Relaxed structures: GaPb on amorphous Al2O3

The learned potential PET-MAD made the oxide and the electrode by melting and quenching. DFT then relaxed the atoms toward forces of 0.1 eV/Å.

A periodic stack of oxide and electrode (Al58Ga25O87Pb24), relaxed in r2SCAN:
194
Lattice="10.5 0 0 0 10.5 0 0 0 28.1047" pbc="T T T"
O 6.574 3.679 0.271
Al 3.223 6.183 0.287
O 9.327 4.906 0.407
Al 0.735 0.797 0.455
Al 6.19 1.992 0.549
O 6.626 6.165 0.494
O 4.413 1.634 0.629
O 3.855 4.446 0.591
Al 3.945 10.4 0.831
O 2.128 10.174 0.872
Al 3.207 2.887 0.983
O 1.459 6.254 0.951
Al 7.66 4.863 1.105
Al 1.502 8.206 1.081
Al 6.072 7.798 1.214
O 10.226 8.58 1.27
Al 10.498 5.569 1.583
O 4.416 6.964 1.568
O 5.33 9.665 1.67
O 0.044 1.451 1.928
O 6.609 1.64 2.206
O 9.377 6.557 2.534
O 8.446 10.04 2.54
O 2.687 2.644 2.671
O 0.585 4.367 2.709
O 7.053 7.904 2.666
O 2.282 8.059 2.694
Al 6.672 10.388 2.714
O 7.774 4.41 2.78
Al 0.915 2.657 2.935
Al 8.922 8.319 2.916
Al 3.662 6.876 3.195
Al 9.596 0.705 3.375
Al 7.015 2.955 3.552
O 3.037 5.284 3.707
Al 8.441 5.818 3.92
O 8.278 1.742 4.046
O 5.253 3.234 4.057
Al 1.41 8.591 4.101
O 10.481 9.639 4.122
Al 3.435 3.487 4.172
O 0.312 1.765 4.306
Al 1.164 5.22 4.309
O 6.283 9.834 4.321
O 4.59 7.655 4.534
Al 6.519 7.903 4.479
O 6.736 6.061 4.611
O 8.558 7.706 4.631
O 9.842 5.141 4.807
O 1.265 6.978 4.849
O 2.555 9.521 5.032
O 1.762 3.696 5.103
O 7.364 3.536 5.398
O 3.736 2.045 5.561
Al 8.274 1.971 5.861
Al 0.748 2.422 5.894
Al 5.418 2.747 5.864
Al 3.739 8.426 5.918
Al 3.052 0.484 5.972
Al 10.46 10.091 6.04
Al 6.719 5.073 6.053
Al 6.217 10.151 6.066
O 8.987 0.403 6.229
O 6.513 1.383 6.324
O 6.827 8.464 6.321
O 1.333 0.791 6.481
Al 9.637 4.848 6.542
Al 8.492 7.736 6.538
O 4.471 9.967 6.509
O 9.71 3.044 6.57
O 5.324 4.292 6.742
Al 1.128 7.149 6.69
O 10.307 8.422 6.663
O 8.166 5.863 6.819
O 2.735 7.652 7.069
O 0.453 5.684 7.263
Pb 1.638 3.388 9.174
Pb 5.047 5.139 9.223
Ga 8.483 8.081 9.382
Ga 5.901 8.261 9.723
Ga 7.776 0.049 9.916
Pb 0.388 6.352 10.34
Pb 3 8.357 10.258
Ga 4.957 0.114 10.445
Ga 2.02 0.739 10.402
Ga 4.113 2.481 10.4
Ga 0.093 9.4 10.425
Ga 6.682 2.359 10.56
Pb 8.169 4.901 10.651
Pb 9.798 2 10.76
Pb 2.851 4.954 11.602
Pb 5.736 6.47 12.059
Pb 8.119 8.875 12.446
Pb 1.756 0.899 13.424
Ga 7.446 1.369 13.396
Ga 0.629 8.561 13.541
Pb 4.82 9.879 13.502
Pb 4.69 2.598 13.617
Pb 10.373 5.725 13.684
Ga 9.898 2.652 13.797
Ga 3.043 7.619 13.967
Pb 7.45 4.505 14.207
Ga 1.879 3.819 14.376
Ga 9.616 0.087 14.596
Ga 4.295 5.363 14.575
Ga 6.181 7.6 14.677
Ga 8.822 7.859 15.093
Pb 3.183 0.238 16.462
Pb 6.387 1.136 16.559
Ga 9.56 3.669 16.685
Ga 9.214 1.09 17.073
Pb 1.553 5.146 17.232
Ga 5.198 6.332 17.218
Ga 10.405 7.528 17.325
Ga 5.641 8.915 17.329
Ga 7.285 4.619 17.415
Pb 4.531 3.562 17.572
Ga 7.836 7.262 17.623
Ga 0.546 9.934 17.817
Pb 2.893 7.947 17.986
Pb 1.326 2.237 18.349
Pb 7.984 9.756 19.038
Pb 9.532 5.31 19.259
Pb 4.649 0.613 19.364
Pb 7.383 2.572 19.553
O 0.903 2.501 20.762
O 3.811 8.645 20.977
O 6.796 7.043 21.285
O 1.972 5.139 21.519
O 0.936 9.992 21.53
Al 0.194 1.158 21.587
O 6.295 3.632 21.681
Al 5.176 7.842 21.688
Al 2.461 9.188 21.894
Al 6.298 5.345 21.953
O 4.672 6.062 22.042
Al 0.805 6.37 22.038
O 9.874 7.469 21.964
O 9.226 0.37 22.099
Al 1.008 3.602 22.227
Al 8.136 7.219 22.449
Al 9.907 9.28 22.523
Al 3.443 4.864 22.629
O 1.943 7.631 22.669
O 7.018 1.055 22.893
O 5.625 9.08 22.904
O 10.365 2.326 23.03
O 2.588 3.274 22.986
Al 6.093 2.56 23.181
O 0.243 5.102 23.23
O 7.459 5.79 23.32
O 8.286 8.734 23.295
O 2.872 10.157 23.369
Al 8.68 1.671 23.451
O 4.848 3.891 23.774
Al 7.162 10.003 23.782
O 4.731 1.326 23.99
Al 4.583 9.957 24.05
O 7.643 3.118 24.082
O 0.237 9.553 24.101
O 3.222 5.7 24.248
Al 3.511 2.533 24.285
Al 2.577 7.284 24.273
Al 1.609 0.087 24.543
Al 7.555 4.726 24.758
O 8.521 0.57 24.92
Al 0.228 5.456 24.925
O 3.702 8.428 25.002
O 1.971 1.691 25.1
O 1.014 7.043 25.139
O 6.078 9.816 25.214
Al 4.42 4.911 25.335
O 9.068 5.213 25.573
Al 0.231 8.586 25.596
O 3.517 3.443 25.889
O 6.174 4.855 25.895
O 1.629 9.666 26.105
O 0.833 4.341 26.215
Al 1.907 2.936 26.366
Al 8.61 1.115 26.584
O 9.491 8.159 26.634
Al 3.151 8.897 26.595
O 9.265 2.629 26.867
Al 9.669 4.231 26.929
O 4.216 5.979 26.861
Al 6.209 9.88 26.942
O 4.453 9.828 27.312
O 6.95 0.958 27.395
O 9.749 0.164 27.673
Al 5.557 5.038 27.653
O 2.639 7.854 27.843
O 1.777 2.286 28.03
O 7.188 8.825 28.046
Al 9.065 9.004 28.053

A periodic stack of oxide and electrode (Al58Ga25O87Pb24), relaxed in r2SCAN:
194
Lattice="10.5 0 0 0 10.5 0 0 0 27.9908" pbc="T T T"
O 4.865 2.685 0.097
O 4.207 5.623 0.08
O 10.431 7.637 0.229
O 6.154 0.123 0.29
O 7.03 4.399 0.313
Al 6.052 8.908 0.45
Al 5.346 4.367 0.579
O 0.643 1.946 0.68
Al 0.854 3.712 0.868
O 7.758 8.409 0.877
Al 2.677 5.626 0.995
Al 5.953 1.586 1.112
O 0.744 9.839 1.228
O 4.616 8.612 1.386
Al 8.165 3.86 1.486
O 7.644 2.107 1.697
O 2.457 3.959 1.69
O 9.92 4.233 1.77
O 1.918 6.868 1.989
Al 0.541 8.12 1.958
Al 1.05 0.859 2.073
O 5.038 4.381 2.381
O 4.971 1.753 2.6
O 9.496 7.22 2.659
Al 7.903 8.039 2.693
O 2.55 1.33 2.826
Al 3.597 3.114 2.786
O 6.335 7.137 2.78
Al 8.346 0.988 2.885
O 7.879 4.887 2.891
Al 4.799 8.048 2.998
O 10.12 0.976 3.086
O 7.752 9.823 3.142
Al 6.23 5.415 3.238
Al 9.611 5.485 3.276
Al 4.028 0.593 3.543
O 3.895 6.749 3.798
Al 2.073 6.859 3.811
O 1.127 8.46 3.75
O 0.758 5.608 4.065
O 4.603 9.498 4.052
O 3.047 3.665 4.428
O 8.144 1.573 4.524
O 7.806 7.896 4.776
Al 10.137 1.104 4.886
O 6.33 5.435 4.975
Al 7.805 9.625 4.965
O 4.025 1.322 5.125
O 0.092 2.779 5.112
O 9.08 5.336 5.177
Al 0.426 9.058 5.323
O 9.431 10.047 5.394
O 1.219 0.222 5.499
Al 1.605 3.567 5.571
Al 7.713 6.412 5.664
Al 4.057 6.488 5.679
O 2.309 6.691 5.66
Al 4.088 3.044 5.825
Al 0.601 6.2 5.863
O 6.564 10.463 5.947
Al 7.19 1.763 6.005
Al 4.949 9.467 5.965
Al 9.523 3.847 6.135
O 5.139 7.752 6.136
O 5.84 2.901 6.2
Al 2.711 0.773 6.279
O 10.419 7.707 6.267
O 4.315 4.862 6.459
Al 6.067 4.64 6.581
O 2.553 2.53 6.682
O 0.603 4.622 6.653
O 8.388 2.762 6.832
O 3.636 10.008 6.958
O 7.321 5.691 7.249
Ga 7.65 6.091 9.266
Pb 6.761 8.966 9.315
Pb 0.731 0.514 9.749
Pb 9.949 7.822 9.728
Pb 4.309 1.96 9.799
Pb 2.199 6.2 9.841
Ga 1.496 3.289 9.873
Pb 8.165 1.551 9.971
Ga 9.468 4.337 10.108
Pb 3.426 9.143 10.074
Ga 5.222 6.367 10.232
Ga 6.507 3.917 10.339
Ga 5.998 0.224 11.539
Pb 3.789 4.29 11.926
Ga 0.076 5.926 12.126
Ga 6.316 7.882 12.128
Pb 2.583 0.977 12.494
Ga 8.81 7.761 12.586
Pb 10.046 10.251 12.764
Pb 10.493 3.064 12.901
Pb 7.456 4.594 13.046
Ga 7.832 1.55 13.123
Ga 5.32 2.206 13.413
Pb 3.378 8.256 13.394
Ga 6.111 9.707 14.053
Ga 0.255 7.41 14.369
Pb 2.267 5.26 14.744
Pb 5.441 6.082 15.02
Ga 1.325 9.543 15.375
Pb 2.231 2.039 15.63
Pb 8.031 7.863 15.61
Ga 7.517 0.712 15.703
Ga 10.029 0.983 15.81
Pb 9.78 4.124 15.814
Ga 4.052 9.817 15.896
Ga 5.124 1.838 15.971
Ga 0.941 6.839 17.027
Ga 7.469 5.127 17.49
Pb 4.645 4.452 17.805
Pb 5.215 7.83 17.903
Ga 2.553 8.62 17.956
Ga 1.651 4.503 18.07
Pb 6.999 2.228 18.244
Ga 0.329 9.886 18.157
Pb 7.963 9.483 18.266
Ga 0.956 1.897 18.369
Pb 3.813 0.884 18.506
Ga 9.613 3.574 18.91
Pb 9.48 6.499 18.944
O 3.788 7.832 20.982
O 9.181 3.204 21.075
O 2.146 5.19 21.063
O 5.498 10.425 21.1
Al 2.461 6.834 21.405
O 0.897 7.748 21.564
O 1.159 2.418 21.74
O 6.275 2.943 21.707
Al 4.332 9.301 21.7
Al 7.811 3.931 21.764
O 7.801 5.75 21.764
Al 9.242 6.985 21.77
O 2.744 10.28 21.761
O 10.437 0.153 21.932
Al 6.401 1.088 21.97
Al 1.192 9.428 22.003
Al 9.941 1.951 22.082
Al 2.028 3.899 22.131
O 3.538 2.828 22.155
O 8.498 8.481 22.183
O 8.136 1.022 22.26
Al 2.475 1.397 22.378
Al 4.963 3.685 22.644
Al 8.937 10.02 22.714
O 5.092 5.467 22.754
Al 6.803 5.747 23.222
O 2.657 6.785 23.245
O 9.918 6.512 23.44
O 4.679 8.762 23.426
O 5.683 0.866 23.598
O 7.547 4.13 23.603
O 10.033 2.654 23.814
Al 4.375 6.947 23.765
Al 1.053 7.29 23.79
O 1.101 9.049 23.75
O 1.886 1.119 24.034
O 2.005 4.026 23.968
O 6.366 6.921 24.39
O 9.369 10.295 24.438
O 4.922 3.46 24.46
Al 8.674 3.313 24.745
Al 5.084 9.956 24.8
Al 0.667 10.421 24.832
Al 5.854 2.016 24.916
Al 1.183 2.58 24.858
Al 3.41 4.289 25.092
Al 9.563 6.216 25.195
O 7.602 1.958 25.421
O 3.975 5.991 25.365
O 6.837 9.625 25.412
O 0.734 6.742 25.506
Al 8.249 0.25 25.729
O 9.244 4.62 25.707
Al 6.945 7.875 25.706
O 4.768 1.012 25.849
O 4.07 8.894 25.92
O 0.357 1.464 25.995
O 8.617 7.508 26.122
O 2.717 3.047 26.166
O 1.103 9.575 26.354
Al 4.242 7.041 26.826
Al 3.686 1.786 27.006
Al 2.737 9.35 26.968
O 5.915 7.63 27.115
Al 1.071 6.813 27.195
O 9.167 10.232 27.192
Al 0.539 0.452 27.487
O 2.636 7.586 27.467
O 2.714 0.487 27.647
Al 9.031 8.497 27.64
O 1.317 5.182 27.863

A periodic stack of oxide and electrode (Al58Ga25O87Pb24), relaxed in r2SCAN:
194
Lattice="10.5 0 0 0 10.5 0 0 0 28.8328" pbc="T T T"
Al 3.812 1.303 0.207
O 4.712 2.835 0.168
Al 9.389 5.361 0.414
O 5.775 7.55 0.388
Al 2.187 5.535 0.468
O 5.165 10.481 0.494
Al 4.524 8.84 0.624
O 8.806 3.656 0.692
Al 9.897 9.643 0.704
Al 6.333 3.236 0.751
Al 6.876 0.045 0.917
O 7.254 1.746 0.914
O 0.522 5.112 0.948
O 1.272 9.601 0.934
O 9.943 0.871 0.967
O 8.27 6.474 0.966
O 2.349 7.167 1.149
Al 1.32 0.871 1.468
O 5.885 4.81 1.628
Al 6.693 6.46 1.562
Al 9.001 2.161 1.74
O 3.133 1.34 2.01
O 2.678 4.577 2.006
O 9.537 8.783 2.187
O 4.061 8.937 2.327
O 0.445 2.537 2.433
Al 0.967 4.244 2.501
O 6.861 9.737 2.548
Al 4.332 4.748 2.62
Al 2.983 7.584 2.752
O 4.291 6.42 3.191
O 6.973 7.17 3.191
Al 8.103 8.598 3.234
O 0.94 0.132 3.254
O 8.196 2.08 3.264
Al 3.784 1.995 3.533
Al 0.296 9.005 3.456
Al 5.256 9.69 3.481
O 5.206 0.921 3.834
O 4.642 3.531 3.8
O 0.198 4.758 3.92
O 1.644 7.886 3.863
Al 0.762 1.687 4.015
Al 6.958 1.447 4.301
Al 5.586 6.967 4.35
O 2.297 2.483 4.48
O 9.367 8.584 4.531
O 5.175 8.562 4.758
O 7.616 0.103 5.188
O 5.944 5.582 5.346
O 10.315 1.331 5.403
O 6.644 2.657 5.541
O 2.44 5.647 5.454
Al 10.341 4.974 5.588
Al 1.699 7.206 5.631
Al 2.473 3.923 5.745
Al 5.389 3.902 5.836
O 8.705 4.583 6.126
O 0.023 6.677 6.066
Al 8.968 0.396 6.173
Al 9.302 7.967 6.209
O 3.905 3.466 6.537
O 0.82 3.706 6.5
Al 7.301 5.683 6.546
O 1.847 8.626 6.591
O 7.808 7.284 6.657
Al 7.798 3.174 6.778
Al 0.215 2.118 6.98
O 9.725 9.513 7.011
O 8.905 1.912 7.292
O 6.578 4.3 7.408
O 1.162 0.909 7.733
Al 0.972 9.657 7.668
Pb 5.027 9.472 9.037
Pb 3.157 1.795 9.288
Pb 4.279 5.136 9.916
Pb 8.085 9.374 10.38
Pb 0.837 8.869 10.499
Ga 6.273 1.236 10.899
Pb 0.748 3.547 10.877
Ga 1.816 6.172 11.034
Pb 9.433 6.343 10.969
Ga 6.535 6.862 10.951
Pb 7.299 3.951 11.059
Ga 3.852 7.908 11.109
Ga 8.981 1.52 11.216
Ga 3.678 0.117 11.621
Ga 1.066 0.869 11.603
Ga 4.226 2.877 11.816
Ga 6.069 9.207 12.405
Ga 3.988 5.418 12.954
Ga 7.807 7.205 13.713
Ga 1.453 5.959 13.777
Ga 3.387 8.226 13.838
Ga 10.329 1.428 14.143
Pb 7.509 2.174 14.059
Ga 2.289 0.408 14.263
Pb 9.281 4.825 14.282
Ga 4.991 0.239 14.373
Ga 4.583 2.786 14.437
Pb 0.575 8.522 14.72
Pb 1.846 3.343 14.888
Pb 8.22 9.729 14.987
Pb 5.946 5.264 15.124
Ga 5.552 8.227 15.254
Pb 2.784 6.576 16.47
Pb 3.636 10.436 17.129
Pb 6.433 1.708 17.345
Ga 0.277 7.744 17.713
Pb 7.844 7.977 17.947
Pb 1.106 3.875 18.031
Ga 5.068 8.001 18.09
Pb 0.496 0.488 18.321
Pb 6.574 4.781 18.391
Ga 9.407 5.575 18.369
Ga 8.924 2.864 18.463
Ga 8.318 0.187 18.86
Pb 3.967 2.999 18.974
Pb 3.482 6.137 19.44
Ga 1.861 8.481 19.603
Pb 5.67 10.346 19.827
Ga 2.842 0.481 20.018
O 9.327 5.585 20.409
Al 10.061 4.2 21.289
Al 10.007 6.83 21.433
O 0.707 8.11 21.417
O 0.482 2.694 21.738
O 3.67 3.666 21.741
O 2.579 0.932 22.23
O 0.534 5.459 22.155
O 8.877 0.43 22.298
Al 2.292 2.669 22.251
O 6.444 5.682 22.327
O 8.656 7.67 22.283
O 8.702 3.578 22.417
Al 4.861 4.723 22.505
Al 9.57 1.956 22.633
Al 1.323 8.453 23
Al 8.918 9.356 22.967
O 3.674 5.933 23.124
Al 7.431 4.499 23.244
Al 1.942 5.4 23.238
O 2.975 8.988 23.22
Al 7.16 7.139 23.293
Al 3.481 0.252 23.575
O 5.918 3.633 23.648
O 1.928 3.683 23.728
O 0.036 9.332 23.821
O 5.555 7.688 23.941
O 1.558 6.973 24.037
Al 3.78 7.524 24.001
O 7.612 8.955 24.101
O 3.794 1.911 24.304
O 9.758 1.974 24.416
O 7.933 5.822 24.422
O 4.595 10.078 24.8
Al 5.435 2.394 24.885
Al 6.065 9.127 24.894
Al 2.917 3.388 25.233
O 6.87 1.47 25.278
O 10.392 4.942 25.395
Al 0.009 3.174 25.54
Al 8.548 1.244 25.595
O 2.584 5.199 25.634
Al 0.097 9.254 25.59
Al 1.085 6.287 25.746
O 10.192 7.488 25.786
O 3.485 7.773 25.75
Al 8.936 6.155 25.928
O 1.573 2.525 26.107
O 4.529 3.389 26.09
O 1.522 10.047 26.218
O 9.101 10.108 26.162
Al 3.943 9.454 26.525
O 9.19 2.531 26.698
O 5.74 8.888 26.66
Al 3.428 6.285 26.827
O 7.831 7.379 26.848
O 5.226 5.97 26.937
Al 2.027 1.046 27.018
O 3.745 0.652 27.196
Al 6.167 7.339 27.427
Al 8.689 8.819 27.398
O 9.078 5.188 27.489
O 1.691 6.727 27.501
Al 4.905 4.182 27.615
Al 8.374 3.602 27.775
O 6.672 3.851 27.922
O 10.289 8.572 28.141
O 3.376 8.699 28.141
O 3.429 5.03 28.209
Al 1.636 8.27 28.607
O 1.968 1.493 28.711
O 8.07 9.656 28.812
